Relaxed crystal structures

GeSi4C5 (I-4), relaxed in HSE06:
{"group": "I-4", "cell": {"a": 6.941, "c": 4.392}, "sites": [["Ge", "2a", 0, 0, 0], ["Si", "8g", 0.1983, 0.4006, 0.0008], ["C", "8g", 0.104, 0.2062, 0.2602], ["C", "2d", 0, 0.5, 0.75]]}

Ge20Si3 (Pm-3n), relaxed in HSE06:
{"group": "Pm-3n", "cell": {"a": 10.533}, "sites": [["Si", "6c", 0.25, 0, 0.5], ["Ge", "16i", 0.1836, 0.1836, 0.1836], ["Ge", "24k", 0, 0.3109, 0.1179]]}

GeSi3HBr (P21/m), relaxed in HSE06:
{"group": "P2_1/m", "cell": {"a": 6.721, "b": 3.91, "c": 12.101, "beta": 107.14}, "sites": [["Ge", "2e", 0.3031, 0.25, 0.1028], ["Si", "2e", 0.8078, 0.75, 0.105], ["Si", "2e", 0.6764, 0.25, 0.168], ["Si", "2e", 0.1727, 0.75, 0.1717], ["Br", "2e", 0.7785, 0.25, 0.3617], ["H", "2e", 0.2442, 0.75, 0.3005]]}

GeC (F-43m), relaxed in HSE06:
{"group": "F-43m", "cell": {"a": 4.561}, "sites": [["Ge", "4a", 0, 0, 0], ["C", "4c", 0.25, 0.25, 0.25]]}

Cs2GeTe3 (C2/m), relaxed in HSE06:
{"group": "C2/m", "cell": {"a": 15.621, "b": 7.956, "c": 11.33, "beta": 124.62}, "sites": [["Cs", "4i", 0.5891, 0, 0.3732], ["Cs", "4i", 0.81, 0, 0.1771], ["Ge", "4i", 0.1168, 0, 0.1804], ["Te", "4i", 0.2953, 0, 0.2246], ["Te", "4i", 0.1103, 0, 0.3988], ["Te", "4g", 0, 0.2436, 0]]}

Cs2GeSe3 (C2/m), relaxed in HSE06:
{"group": "C2/m", "cell": {"a": 14.653, "b": 7.511, "c": 10.65, "beta": 125.37}, "sites": [["Cs", "4i", 0.5847, 0, 0.3667], ["Cs", "4i", 0.8061, 0, 0.1798], ["Ge", "4i", 0.1156, 0, 0.1782], ["Se", "4i", 0.29, 0, 0.2238], ["Se", "4i", 0.1103, 0, 0.3902], ["Se", "4g", 0, 0.2374, 0]]}

Cs2GeTeSe2 (C2/m), relaxed in HSE06:
{"group": "C2/m", "cell": {"a": 14.63, "b": 7.721, "c": 10.814, "beta": 123.54}, "sites": [["Cs", "4i", 0.5905, 0, 0.3812], ["Cs", "4i", 0.8151, 0, 0.1726], ["Ge", "4i", 0.1227, 0, 0.1871], ["Se", "4i", 0.2945, 0, 0.2251], ["Se", "4i", 0.1135, 0, 0.3931], ["Te", "4g", 0, 0.2501, 0]]}
